Relaxed structures from a DFT study of an adlayer of CH3CH(CH2)CH3 on Al-terminated Al3Ta(110)

They can include metastable forms and reference structures, such as a clean host or a free molecule. Learned potentials proposed many of the starting structures, and made any amorphous part.

A slab (Al66C4H9Ta18), relaxed in rev-vdW-DF2 with the first 48 atoms held:
97
Lattice="10.8783 0 0 -2.7196 12.8247 0 0 0 27.5" pbc="T T F"
Al 1.36 2.138 6
Al 4.079 2.138 6
Al 6.799 2.138 6
Al 9.518 2.138 6
Al -1.36 6.412 6
Al 1.36 6.412 6
Al 4.079 6.412 6
Al 6.799 6.412 6
Al -1.36 10.687 6
Al 1.36 10.687 6
Al 4.079 10.687 6
Al 6.799 10.687 6
Al 0 0 7.36
Ta 2.72 0 7.36
Al 5.439 0 7.36
Ta 8.159 0 7.36
Ta 0 4.275 7.36
Al 2.72 4.275 7.36
Ta 5.439 4.275 7.36
Al 8.159 4.275 7.36
Al 0 8.55 7.36
Ta 2.72 8.55 7.36
Al 5.439 8.55 7.36
Ta 8.159 8.55 7.36
Al 1.36 2.138 8.72
Al 4.079 2.138 8.72
Al 6.799 2.138 8.72
Al 9.518 2.138 8.72
Al -1.36 6.412 8.72
Al 1.36 6.412 8.72
Al 4.079 6.412 8.72
Al 6.799 6.412 8.72
Al -1.36 10.687 8.72
Al 1.36 10.687 8.72
Al 4.079 10.687 8.72
Al 6.799 10.687 8.72
Ta 0 0 10.079
Al 2.72 0 10.079
Ta 5.439 0 10.079
Al 8.159 0 10.079
Al 0 4.275 10.079
Ta 2.72 4.275 10.079
Al 5.439 4.275 10.079
Ta 8.159 4.275 10.079
Ta 0 8.55 10.079
Al 2.72 8.55 10.079
Ta 5.439 8.55 10.079
Al 8.159 8.55 10.079
Al 1.357 2.142 11.392
Al 4.08 2.137 11.41
Al 6.802 2.133 11.387
Al -1.359 6.407 11.413
Al 1.362 6.413 11.414
Al 4.081 6.416 11.41
Al 6.803 6.41 11.413
Al -1.365 10.689 11.414
Al 1.357 10.683 11.41
Al 4.077 10.686 11.414
Al 6.799 10.694 11.412
Al 9.518 2.139 11.495
Ta 2.71 0 12.787
Ta 8.139 0.006 12.774
Ta 0.022 4.274 12.767
Ta 5.448 4.272 12.787
Ta 2.719 8.549 12.789
Ta 8.158 8.547 12.796
Al 10.852 0.055 13.035
Al 8.184 4.225 13.01
Al 2.732 4.285 12.988
Al -0.001 8.547 13.004
Al 5.439 8.55 13.001
Al 2.706 12.812 12.988
Al 4.075 2.136 14.048
Al 6.78 2.108 14.004
Al 1.373 2.165 14.01
Al 1.36 6.401 14.049
Al 6.806 6.404 14.048
Al -1.37 10.695 14.049
Al 4.081 10.696 14.048
Al 6.789 10.697 14.046
Al -1.348 6.394 14.051
Al 4.083 6.412 14.052
Al 1.357 10.687 14.053
Al 9.516 2.153 14.387
H 7.717 12.687 16.281
H 7.857 0.181 16.373
C 9.489 2.513 16.391
H 8.675 3.252 16.541
H -0.455 3.074 16.58
C 10.486 0.356 17.269
C 7.989 0.689 17.342
H 0.596 0.836 17.35
C 9.354 1.376 17.415
H 7.169 1.418 17.454
H 7.706 12.395 18.039
H 5.159 12.758 18.136
H 9.444 1.82 18.427

A slab (Al66C4H9Ta18), relaxed in rev-vdW-DF2 with the first 48 atoms held:
97
Lattice="10.8783 0 0 -2.7196 12.8247 0 0 0 27.5" pbc="T T F"
Al 1.36 2.138 6
Al 4.079 2.138 6
Al 6.799 2.138 6
Al 9.518 2.138 6
Al -1.36 6.412 6
Al 1.36 6.412 6
Al 4.079 6.412 6
Al 6.799 6.412 6
Al -1.36 10.687 6
Al 1.36 10.687 6
Al 4.079 10.687 6
Al 6.799 10.687 6
Al 0 0 7.36
Ta 2.72 0 7.36
Al 5.439 0 7.36
Ta 8.159 0 7.36
Ta 0 4.275 7.36
Al 2.72 4.275 7.36
Ta 5.439 4.275 7.36
Al 8.159 4.275 7.36
Al 0 8.55 7.36
Ta 2.72 8.55 7.36
Al 5.439 8.55 7.36
Ta 8.159 8.55 7.36
Al 1.36 2.138 8.72
Al 4.079 2.138 8.72
Al 6.799 2.138 8.72
Al 9.518 2.138 8.72
Al -1.36 6.412 8.72
Al 1.36 6.412 8.72
Al 4.079 6.412 8.72
Al 6.799 6.412 8.72
Al -1.36 10.687 8.72
Al 1.36 10.687 8.72
Al 4.079 10.687 8.72
Al 6.799 10.687 8.72
Ta 0 0 10.079
Al 2.72 0 10.079
Ta 5.439 0 10.079
Al 8.159 0 10.079
Al 0 4.275 10.079
Ta 2.72 4.275 10.079
Al 5.439 4.275 10.079
Ta 8.159 4.275 10.079
Ta 0 8.55 10.079
Al 2.72 8.55 10.079
Ta 5.439 8.55 10.079
Al 8.159 8.55 10.079
Al 1.359 2.137 11.409
Al 4.082 2.143 11.392
Al 9.516 2.133 11.388
Al 1.358 6.417 11.412
Al 4.077 6.414 11.412
Al 6.798 6.406 11.414
Al 9.515 6.41 11.413
Al -1.358 10.683 11.412
Al 1.364 10.69 11.414
Al 4.08 10.694 11.412
Al 6.801 10.685 11.413
Al 6.799 2.139 11.492
Ta 2.727 0.001 12.787
Ta 8.18 0.006 12.773
Ta -0.007 4.271 12.787
Ta 5.416 4.275 12.767
Ta 8.161 8.541 12.793
Ta 2.717 8.556 12.792
Al 5.466 0.057 13.035
Al 8.132 4.223 13.01
Al 2.707 4.287 12.988
Al 5.439 8.547 13.006
Al 0.001 8.55 13
Al -2.707 12.81 12.989
Al 1.363 2.136 14.047
Al 9.536 2.108 14.004
Al 4.066 2.166 14.01
Al 4.081 6.402 14.049
Al 9.509 6.404 14.049
Al 1.372 10.697 14.049
Al 4.091 10.701 14.046
Al 6.795 10.695 14.049
Al 1.357 6.414 14.052
Al 6.786 6.392 14.052
Al -1.358 10.684 14.054
Al 6.801 2.153 14.388
H 3.26 12.654 16.289
H 8.543 0.25 16.377
C 6.813 2.515 16.392
H 7.593 3.29 16.538
H 5.854 3.033 16.583
C 5.914 0.318 17.279
C 8.395 0.761 17.342
H 4.906 0.755 17.366
C 7.001 1.388 17.418
H 9.182 1.527 17.445
H 3.294 12.36 18.047
H 8.543 0.018 18.142
H 6.895 1.83 18.429

A slab (Al66C4H9Ta18), relaxed in rev-vdW-DF2 with the first 48 atoms held:
97
Lattice="10.8783 0 0 -2.7196 12.8247 0 0 0 27.5" pbc="T T F"
Al 1.36 2.138 6
Al 4.079 2.138 6
Al 6.799 2.138 6
Al 9.518 2.138 6
Al -1.36 6.412 6
Al 1.36 6.412 6
Al 4.079 6.412 6
Al 6.799 6.412 6
Al -1.36 10.687 6
Al 1.36 10.687 6
Al 4.079 10.687 6
Al 6.799 10.687 6
Al 0 0 7.36
Ta 2.72 0 7.36
Al 5.439 0 7.36
Ta 8.159 0 7.36
Ta 0 4.275 7.36
Al 2.72 4.275 7.36
Ta 5.439 4.275 7.36
Al 8.159 4.275 7.36
Al 0 8.55 7.36
Ta 2.72 8.55 7.36
Al 5.439 8.55 7.36
Ta 8.159 8.55 7.36
Al 1.36 2.138 8.72
Al 4.079 2.138 8.72
Al 6.799 2.138 8.72
Al 9.518 2.138 8.72
Al -1.36 6.412 8.72
Al 1.36 6.412 8.72
Al 4.079 6.412 8.72
Al 6.799 6.412 8.72
Al -1.36 10.687 8.72
Al 1.36 10.687 8.72
Al 4.079 10.687 8.72
Al 6.799 10.687 8.72
Ta 0 0 10.079
Al 2.72 0 10.079
Ta 5.439 0 10.079
Al 8.159 0 10.079
Al 0 4.275 10.079
Ta 2.72 4.275 10.079
Al 5.439 4.275 10.079
Ta 8.159 4.275 10.079
Ta 0 8.55 10.079
Al 2.72 8.55 10.079
Ta 5.439 8.55 10.079
Al 8.159 8.55 10.079
Al 1.358 2.134 11.41
Al 4.077 2.136 11.414
Al 6.799 2.143 11.413
Al 9.514 2.14 11.413
Al 1.359 6.413 11.41
Al 4.082 6.407 11.391
Al 9.516 6.417 11.387
Al -1.357 10.688 11.414
Al 1.363 10.692 11.41
Al 4.084 10.685 11.414
Al 6.799 10.681 11.412
Al 6.8 6.41 11.495
Ta 2.72 0.001 12.788
Ta 8.159 0.002 12.796
Ta -0.008 4.278 12.787
Ta 5.418 4.276 12.768
Ta 8.179 8.544 12.774
Ta 2.729 8.55 12.787
Al 0 0 13.001
Al 5.44 0.003 13.004
Al 2.707 4.264 12.988
Al 8.133 4.325 13.01
Al 5.465 8.495 13.035
Al 0.014 8.563 12.989
Al 4.079 2.149 14.049
Al 9.512 2.145 14.048
Al -1.34 6.442 14.004
Al 1.364 6.414 14.047
Al 4.067 6.385 14.01
Al -1.361 10.679 14.048
Al 4.09 10.679 14.049
Al 6.81 10.677 14.046
Al 1.357 2.138 14.052
Al 6.788 2.156 14.051
Al 1.363 10.688 14.053
Al 6.803 6.398 14.385
H 5.925 8.703 16.278
C 6.83 6.04 16.39
H 8.498 8.349 16.363
H 7.631 5.287 16.537
H 5.886 5.496 16.583
C 8.364 7.84 17.331
C 5.872 8.214 17.268
H 9.173 7.098 17.436
C 6.988 7.176 17.411
H 4.877 7.75 17.356
H 5.949 9.002 18.035
H 8.493 8.592 18.126
H 6.896 6.734 18.424

A slab (Al66C4H9Ta18), relaxed in rev-vdW-DF2 with the first 48 atoms held:
97
Lattice="10.8783 0 0 -2.7196 12.8247 0 0 0 27.5" pbc="T T F"
Al 1.36 2.138 6
Al 4.079 2.138 6
Al 6.799 2.138 6
Al 9.518 2.138 6
Al -1.36 6.412 6
Al 1.36 6.412 6
Al 4.079 6.412 6
Al 6.799 6.412 6
Al -1.36 10.687 6
Al 1.36 10.687 6
Al 4.079 10.687 6
Al 6.799 10.687 6
Al 0 0 7.36
Ta 2.72 0 7.36
Al 5.439 0 7.36
Ta 8.159 0 7.36
Ta 0 4.275 7.36
Al 2.72 4.275 7.36
Ta 5.439 4.275 7.36
Al 8.159 4.275 7.36
Al 0 8.55 7.36
Ta 2.72 8.55 7.36
Al 5.439 8.55 7.36
Ta 8.159 8.55 7.36
Al 1.36 2.138 8.72
Al 4.079 2.138 8.72
Al 6.799 2.138 8.72
Al 9.518 2.138 8.72
Al -1.36 6.412 8.72
Al 1.36 6.412 8.72
Al 4.079 6.412 8.72
Al 6.799 6.412 8.72
Al -1.36 10.687 8.72
Al 1.36 10.687 8.72
Al 4.079 10.687 8.72
Al 6.799 10.687 8.72
Ta 0 0 10.079
Al 2.72 0 10.079
Ta 5.439 0 10.079
Al 8.159 0 10.079
Al 0 4.275 10.079
Ta 2.72 4.275 10.079
Al 5.439 4.275 10.079
Ta 8.159 4.275 10.079
Ta 0 8.55 10.079
Al 2.72 8.55 10.079
Ta 5.439 8.55 10.079
Al 8.159 8.55 10.079
Al 1.362 2.135 11.413
Al 4.081 2.133 11.412
Al 6.803 2.14 11.414
Al 9.519 2.144 11.413
Al 1.357 6.408 11.388
Al 4.079 6.412 11.408
Al 6.801 6.418 11.393
Al -1.36 10.681 11.414
Al 1.356 10.685 11.413
Al 4.078 10.691 11.412
Al 6.796 10.689 11.412
Al -1.359 6.414 11.492
Ta 8.157 0.006 12.792
Ta 0.022 4.28 12.774
Ta 5.446 4.275 12.786
Ta 2.713 8.546 12.787
Ta 8.136 8.55 12.767
Ta 0.003 12.816 12.793
Al 5.44 0 13
Al 2.732 4.26 12.988
Al 8.185 4.332 13.034
Al -0.026 8.498 13.01
Al 5.427 8.562 12.988
Al -2.719 12.822 13.006
Al 1.356 2.144 14.049
Al 6.811 2.147 14.049
Al 9.53 2.151 14.047
Al 1.378 6.382 14.005
Al 4.083 6.411 14.047
Al 6.786 6.44 14.011
Al 1.351 10.679 14.049
Al 6.801 10.677 14.049
Al 4.081 2.134 14.053
Al -1.372 10.667 14.052
Al 4.077 10.689 14.052
Al -1.358 6.429 14.388
H 8.502 4.179 16.27
H 0.215 4.4 16.371
C -1.324 6.79 16.392
H -0.482 7.495 16.547
H 8.641 7.387 16.576
C 8.47 4.67 17.26
C 0.099 4.907 17.343
H 7.5 5.187 17.343
C 9.639 5.646 17.413
H 0.946 5.604 17.461
H 8.501 3.879 18.026
H 0.178 4.144 18.133
H 9.563 6.091 18.426

A slab (Al66C4H9Ta18), relaxed in rev-vdW-DF2 with the first 48 atoms held:
97
Lattice="10.8783 0 0 -2.7196 12.8247 0 0 0 27.5" pbc="T T F"
Al 1.36 2.138 6
Al 4.079 2.138 6
Al 6.799 2.138 6
Al 9.518 2.138 6
Al -1.36 6.412 6
Al 1.36 6.412 6
Al 4.079 6.412 6
Al 6.799 6.412 6
Al -1.36 10.687 6
Al 1.36 10.687 6
Al 4.079 10.687 6
Al 6.799 10.687 6
Al 0 0 7.36
Ta 2.72 0 7.36
Al 5.439 0 7.36
Ta 8.159 0 7.36
Ta 0 4.275 7.36
Al 2.72 4.275 7.36
Ta 5.439 4.275 7.36
Al 8.159 4.275 7.36
Al 0 8.55 7.36
Ta 2.72 8.55 7.36
Al 5.439 8.55 7.36
Ta 8.159 8.55 7.36
Al 1.36 2.138 8.72
Al 4.079 2.138 8.72
Al 6.799 2.138 8.72
Al 9.518 2.138 8.72
Al -1.36 6.412 8.72
Al 1.36 6.412 8.72
Al 4.079 6.412 8.72
Al 6.799 6.412 8.72
Al -1.36 10.687 8.72
Al 1.36 10.687 8.72
Al 4.079 10.687 8.72
Al 6.799 10.687 8.72
Ta 0 0 10.079
Al 2.72 0 10.079
Ta 5.439 0 10.079
Al 8.159 0 10.079
Al 0 4.275 10.079
Ta 2.72 4.275 10.079
Al 5.439 4.275 10.079
Ta 8.159 4.275 10.079
Ta 0 8.55 10.079
Al 2.72 8.55 10.079
Ta 5.439 8.55 10.079
Al 8.159 8.55 10.079
Al 1.36 2.138 11.408
Al 4.082 2.143 11.389
Al 9.515 2.132 11.387
Al 1.358 6.418 11.412
Al 4.077 6.414 11.414
Al 6.799 6.405 11.415
Al 9.515 6.41 11.413
Al -1.358 10.683 11.412
Al 1.364 10.69 11.414
Al 4.08 10.693 11.415
Al 6.801 10.685 11.413
Al 6.799 2.137 11.494
Ta 2.727 0.003 12.786
Ta 8.181 0.001 12.769
Ta -0.006 4.274 12.782
Ta 5.417 4.271 12.772
Ta 8.161 8.542 12.793
Ta 2.717 8.558 12.794
Al 5.466 0.055 13.019
Al 8.133 4.221 13.028
Al 2.706 4.29 12.985
Al -0.001 8.549 13.001
Al 5.439 8.549 13.008
Al -2.707 12.812 12.99
Al 1.356 2.139 14.045
Al 9.534 2.111 14
Al 4.062 2.168 14.004
Al 9.508 6.401 14.049
Al 1.369 10.696 14.049
Al 6.797 10.696 14.05
Al 1.357 6.414 14.052
Al 4.083 6.401 14.052
Al 6.788 6.394 14.053
Al -1.357 10.686 14.053
Al 4.092 10.706 14.053
Al 6.815 2.13 14.393
H 8.897 3.593 16.314
H 9.114 0.961 16.425
C 6.492 2.095 16.402
H 5.935 1.152 16.578
H 5.77 2.914 16.577
C 8.386 3.532 17.293
C 8.583 1.017 17.393
C 7.629 2.21 17.434
H 7.701 4.393 17.356
H 8.041 0.065 17.509
H 9.155 3.645 18.073
H 9.342 1.083 18.188
H 7.162 2.213 18.44

A slab (Al66C8H18Ta18), relaxed in rev-vdW-DF2 with the first 48 atoms held:
110
Lattice="10.8783 0 0 -2.7196 12.8247 0 0 0 27.5" pbc="T T F"
Al 1.36 2.138 6
Al 4.079 2.138 6
Al 6.799 2.138 6
Al 9.518 2.138 6
Al -1.36 6.412 6
Al 1.36 6.412 6
Al 4.079 6.412 6
Al 6.799 6.412 6
Al -1.36 10.687 6
Al 1.36 10.687 6
Al 4.079 10.687 6
Al 6.799 10.687 6
Al 0 0 7.36
Ta 2.72 0 7.36
Al 5.439 0 7.36
Ta 8.159 0 7.36
Ta 0 4.275 7.36
Al 2.72 4.275 7.36
Ta 5.439 4.275 7.36
Al 8.159 4.275 7.36
Al 0 8.55 7.36
Ta 2.72 8.55 7.36
Al 5.439 8.55 7.36
Ta 8.159 8.55 7.36
Al 1.36 2.138 8.72
Al 4.079 2.138 8.72
Al 6.799 2.138 8.72
Al 9.518 2.138 8.72
Al -1.36 6.412 8.72
Al 1.36 6.412 8.72
Al 4.079 6.412 8.72
Al 6.799 6.412 8.72
Al -1.36 10.687 8.72
Al 1.36 10.687 8.72
Al 4.079 10.687 8.72
Al 6.799 10.687 8.72
Ta 0 0 10.079
Al 2.72 0 10.079
Ta 5.439 0 10.079
Al 8.159 0 10.079
Al 0 4.275 10.079
Ta 2.72 4.275 10.079
Al 5.439 4.275 10.079
Ta 8.159 4.275 10.079
Ta 0 8.55 10.079
Al 2.72 8.55 10.079
Ta 5.439 8.55 10.079
Al 8.159 8.55 10.079
Al 4.074 2.131 11.394
Al 6.799 2.145 11.411
Al 9.515 2.143 11.386
Al 1.36 6.405 11.411
Al 4.078 6.405 11.392
Al 9.514 6.42 11.391
Al -1.355 10.694 11.415
Al 1.365 10.689 11.411
Al 4.086 10.681 11.413
Al 6.803 10.685 11.415
Al 1.356 2.131 11.488
Al 6.796 6.42 11.492
Ta 2.743 -0.001 12.767
Ta 8.165 0.001 12.792
Ta -0.031 4.272 12.762
Ta 5.412 4.278 12.772
Ta 2.732 8.54 12.791
Ta 8.18 8.558 12.769
Al 0.026 0.052 13.012
Al 2.679 4.206 13.021
Al 8.12 4.347 13.017
Al 5.465 8.496 13.011
Al 0.015 8.562 12.991
Al 2.732 12.815 12.99
Al 4.088 2.115 14.012
Al 6.785 2.149 14.043
Al 9.489 2.182 13.997
Al -1.34 6.43 14.006
Al 1.344 6.392 14.046
Al 4.051 6.368 14.009
Al -1.345 10.696 14.049
Al 4.09 10.678 14.049
Al 6.823 10.677 14.049
Al 1.362 10.695 14.051
Al 1.362 2.127 14.385
Al 6.801 6.428 14.389
H 8.514 4.546 16.248
H 2.46 4.345 16.341
C 1.029 1.886 16.38
H 5.962 4.095 16.43
C 6.766 6.795 16.392
H 1.022 0.788 16.525
H 3.89 2.251 16.526
H 7.484 7.628 16.515
H -0.011 2.226 16.558
H 5.768 7.229 16.605
C 8.459 5.084 17.213
H 9.243 5.86 17.21
C 1.965 4.064 17.289
H 0.948 4.487 17.272
C 3.342 1.96 17.445
C 1.93 2.542 17.44
C 5.998 4.601 17.41
C 7.069 5.691 17.417
H 3.333 0.86 17.489
H 4.997 5.022 17.595
H 8.705 4.361 18.007
H 2.522 4.54 18.111
H 6.194 3.839 18.18
H 3.933 2.342 18.292
H 1.49 2.32 18.434
H 7.062 6.155 18.424

A slab (Al66C8H18Ta18), relaxed in rev-vdW-DF2 with the first 48 atoms held:
110
Lattice="10.8783 0 0 -2.7196 12.8247 0 0 0 27.5" pbc="T T F"
Al 1.36 2.138 6
Al 4.079 2.138 6
Al 6.799 2.138 6
Al 9.518 2.138 6
Al -1.36 6.412 6
Al 1.36 6.412 6
Al 4.079 6.412 6
Al 6.799 6.412 6
Al -1.36 10.687 6
Al 1.36 10.687 6
Al 4.079 10.687 6
Al 6.799 10.687 6
Al 0 0 7.36
Ta 2.72 0 7.36
Al 5.439 0 7.36
Ta 8.159 0 7.36
Ta 0 4.275 7.36
Al 2.72 4.275 7.36
Ta 5.439 4.275 7.36
Al 8.159 4.275 7.36
Al 0 8.55 7.36
Ta 2.72 8.55 7.36
Al 5.439 8.55 7.36
Ta 8.159 8.55 7.36
Al 1.36 2.138 8.72
Al 4.079 2.138 8.72
Al 6.799 2.138 8.72
Al 9.518 2.138 8.72
Al -1.36 6.412 8.72
Al 1.36 6.412 8.72
Al 4.079 6.412 8.72
Al 6.799 6.412 8.72
Al -1.36 10.687 8.72
Al 1.36 10.687 8.72
Al 4.079 10.687 8.72
Al 6.799 10.687 8.72
Ta 0 0 10.079
Al 2.72 0 10.079
Ta 5.439 0 10.079
Al 8.159 0 10.079
Al 0 4.275 10.079
Ta 2.72 4.275 10.079
Al 5.439 4.275 10.079
Ta 8.159 4.275 10.079
Ta 0 8.55 10.079
Al 2.72 8.55 10.079
Ta 5.439 8.55 10.079
Al 8.159 8.55 10.079
Al 1.356 2.139 11.412
Al 4.071 2.139 11.415
Al 6.795 2.14 11.412
Al 9.51 2.139 11.415
Al -1.36 6.413 11.373
Al 4.079 6.413 11.373
Al -1.353 10.687 11.415
Al 1.362 10.686 11.413
Al 4.086 10.687 11.414
Al 6.801 10.686 11.412
Al 1.361 6.411 11.487
Al 6.8 6.411 11.487
Ta 2.719 0.001 12.796
Ta 8.158 0.001 12.796
Ta -0.03 4.278 12.763
Ta 5.409 4.279 12.764
Ta 2.748 8.547 12.767
Ta 8.187 8.547 12.767
Al -0.001 0.002 13.001
Al 5.438 0.001 13.001
Al 2.683 4.314 13.004
Al 8.122 4.314 13.006
Al 0.034 8.51 13.008
Al 5.473 8.51 13.005
Al 4.07 2.157 14.048
Al 9.51 2.157 14.047
Al 4.079 6.41 13.981
Al 9.518 6.408 13.981
Al -1.353 10.671 14.045
Al 4.086 10.671 14.044
Al 1.343 2.157 14.052
Al 6.782 2.156 14.052
Al 1.374 10.671 14.053
Al 6.814 10.672 14.051
Al 1.369 6.422 14.351
Al 6.809 6.423 14.353
H -0.179 8.574 16.203
H 5.357 8.653 16.153
H -0.905 6.16 16.326
H 4.517 6.28 16.329
C 1.266 6.232 16.363
C 6.689 6.25 16.366
H 1.539 5.174 16.546
H 6.902 5.18 16.557
H 2.046 6.848 16.847
H 7.499 6.826 16.85
C -0.094 6.541 17.004
C 5.346 6.637 17
C 5.205 8.154 17.125
C -0.304 8.047 17.164
H -1.31 8.28 17.548
H 4.21 8.442 17.5
H 5.963 8.548 17.823
H 0.437 8.459 17.87
H -0.207 4.723 18.206
H 5.145 4.857 18.246
C -0.297 5.812 18.336
C 5.109 5.952 18.348
H 9.59 6.028 18.766
H 4.129 6.225 18.772
H 0.469 6.13 19.063
H 5.889 6.25 19.068

A slab (Al66C8H18Ta18), relaxed in rev-vdW-DF2 with the first 48 atoms held:
110
Lattice="10.8783 0 0 -2.7196 12.8247 0 0 0 27.5" pbc="T T F"
Al 1.36 2.138 6
Al 4.079 2.138 6
Al 6.799 2.138 6
Al 9.518 2.138 6
Al -1.36 6.412 6
Al 1.36 6.412 6
Al 4.079 6.412 6
Al 6.799 6.412 6
Al -1.36 10.687 6
Al 1.36 10.687 6
Al 4.079 10.687 6
Al 6.799 10.687 6
Al 0 0 7.36
Ta 2.72 0 7.36
Al 5.439 0 7.36
Ta 8.159 0 7.36
Ta 0 4.275 7.36
Al 2.72 4.275 7.36
Ta 5.439 4.275 7.36
Al 8.159 4.275 7.36
Al 0 8.55 7.36
Ta 2.72 8.55 7.36
Al 5.439 8.55 7.36
Ta 8.159 8.55 7.36
Al 1.36 2.138 8.72
Al 4.079 2.138 8.72
Al 6.799 2.138 8.72
Al 9.518 2.138 8.72
Al -1.36 6.412 8.72
Al 1.36 6.412 8.72
Al 4.079 6.412 8.72
Al 6.799 6.412 8.72
Al -1.36 10.687 8.72
Al 1.36 10.687 8.72
Al 4.079 10.687 8.72
Al 6.799 10.687 8.72
Ta 0 0 10.079
Al 2.72 0 10.079
Ta 5.439 0 10.079
Al 8.159 0 10.079
Al 0 4.275 10.079
Ta 2.72 4.275 10.079
Al 5.439 4.275 10.079
Ta 8.159 4.275 10.079
Ta 0 8.55 10.079
Al 2.72 8.55 10.079
Ta 5.439 8.55 10.079
Al 8.159 8.55 10.079
Al 4.074 2.132 11.395
Al 6.799 2.145 11.412
Al 9.515 2.143 11.385
Al 1.36 6.405 11.411
Al 4.078 6.405 11.393
Al 9.513 6.419 11.391
Al -1.355 10.693 11.414
Al 1.365 10.689 11.411
Al 4.086 10.681 11.413
Al 6.803 10.685 11.415
Al 1.355 2.13 11.488
Al 6.796 6.42 11.492
Ta 8.165 0.001 12.792
Ta -0.032 4.271 12.764
Ta 5.411 4.279 12.773
Ta 2.731 8.54 12.791
Ta 8.18 8.558 12.768
Ta 0.023 12.823 12.766
Al 0.025 0.05 13.008
Al 2.679 4.205 13.024
Al 8.12 4.348 13.018
Al 5.464 8.497 13.009
Al 0.014 8.562 12.991
Al 2.731 12.816 12.99
Al 4.086 2.114 14.013
Al 6.784 2.149 14.045
Al 9.488 2.181 13.996
Al -1.339 6.429 14.007
Al 1.344 6.392 14.047
Al 4.051 6.37 14.01
Al -1.346 10.696 14.048
Al 4.09 10.679 14.049
Al 6.823 10.676 14.05
Al 1.362 10.695 14.051
Al 1.36 2.121 14.382
Al 6.8 6.431 14.387
H 8.297 4.402 16.244
C 0.998 1.849 16.369
H 5.71 4.207 16.444
H 2.417 4.311 16.374
C 6.795 6.81 16.388
H 0.994 0.748 16.498
H -0.046 2.181 16.54
H 3.853 2.215 16.548
H 7.59 7.57 16.512
H 5.844 7.344 16.589
C 8.298 4.935 17.212
H 9.161 5.623 17.214
C 1.914 4.018 17.314
H 0.895 4.436 17.292
C 1.884 2.493 17.447
C 5.8 4.717 17.418
C 6.98 5.686 17.417
H 3.289 0.815 17.494
C 3.298 1.916 17.46
H 4.85 5.244 17.601
H 8.464 4.186 18.003
H 2.461 4.486 18.147
H 5.914 3.945 18.196
H 3.88 2.29 18.316
H 1.434 2.259 18.434
H 7.025 6.153 18.423

A slab (Al66C8H18Ta18), relaxed in rev-vdW-DF2 with the first 48 atoms held:
110
Lattice="10.8783 0 0 -2.7196 12.8247 0 0 0 27.5" pbc="T T F"
Al 1.36 2.138 6
Al 4.079 2.138 6
Al 6.799 2.138 6
Al 9.518 2.138 6
Al -1.36 6.412 6
Al 1.36 6.412 6
Al 4.079 6.412 6
Al 6.799 6.412 6
Al -1.36 10.687 6
Al 1.36 10.687 6
Al 4.079 10.687 6
Al 6.799 10.687 6
Al 0 0 7.36
Ta 2.72 0 7.36
Al 5.439 0 7.36
Ta 8.159 0 7.36
Ta 0 4.275 7.36
Al 2.72 4.275 7.36
Ta 5.439 4.275 7.36
Al 8.159 4.275 7.36
Al 0 8.55 7.36
Ta 2.72 8.55 7.36
Al 5.439 8.55 7.36
Ta 8.159 8.55 7.36
Al 1.36 2.138 8.72
Al 4.079 2.138 8.72
Al 6.799 2.138 8.72
Al 9.518 2.138 8.72
Al -1.36 6.412 8.72
Al 1.36 6.412 8.72
Al 4.079 6.412 8.72
Al 6.799 6.412 8.72
Al -1.36 10.687 8.72
Al 1.36 10.687 8.72
Al 4.079 10.687 8.72
Al 6.799 10.687 8.72
Ta 0 0 10.079
Al 2.72 0 10.079
Ta 5.439 0 10.079
Al 8.159 0 10.079
Al 0 4.275 10.079
Ta 2.72 4.275 10.079
Al 5.439 4.275 10.079
Ta 8.159 4.275 10.079
Ta 0 8.55 10.079
Al 2.72 8.55 10.079
Ta 5.439 8.55 10.079
Al 8.159 8.55 10.079
Al 1.357 2.139 11.412
Al 4.072 2.138 11.414
Al 6.795 2.139 11.412
Al 9.511 2.139 11.415
Al -1.361 6.412 11.367
Al 4.08 6.413 11.373
Al -1.352 10.687 11.415
Al 1.363 10.685 11.412
Al 4.087 10.686 11.416
Al 6.802 10.685 11.409
Al 1.358 6.414 11.489
Al 6.799 6.41 11.493
Ta 2.72 -0.001 12.796
Ta 8.159 0.002 12.796
Ta -0.031 4.279 12.768
Ta 5.409 4.277 12.761
Ta 2.75 8.549 12.766
Ta 8.187 8.546 12.767
Al 0.001 0.003 12.998
Al 5.439 -0.001 13.002
Al 2.684 4.314 13.008
Al 8.119 4.312 12.998
Al 0.036 8.513 13.003
Al 5.477 8.509 13.018
Al 4.07 2.155 14.044
Al 9.511 2.155 14.048
Al 4.081 6.416 13.977
Al 9.515 6.412 13.965
Al -1.354 10.672 14.046
Al 4.09 10.669 14.049
Al 6.814 10.679 14.045
Al 1.346 2.153 14.052
Al 6.781 2.158 14.054
Al 1.375 10.669 14.054
Al 1.353 6.406 14.353
Al 6.802 6.404 14.384
H 2.832 4.225 16.137
H 6.324 8.853 16.248
C 6.779 6.076 16.393
C 1.368 6.566 16.366
H 8.799 8.084 16.383
H 7.472 5.221 16.538
H 3.529 6.614 16.487
H 5.773 5.664 16.596
H 1.123 7.629 16.559
H 0.542 5.97 16.796
C 2.863 4.678 17.142
C 2.676 6.195 17.078
C 6.171 8.391 17.241
H 5.111 8.104 17.312
C 7.097 7.184 17.409
C 8.564 7.615 17.354
H 9.239 6.755 17.488
H 3.824 4.404 17.605
H 2.054 4.221 17.738
H 6.367 9.162 18.003
H 8.797 8.351 18.141
H 6.916 6.772 18.423
H 2.69 7.908 18.434
C 2.768 6.811 18.477
H 3.718 6.552 18.973
H 1.943 6.44 19.108
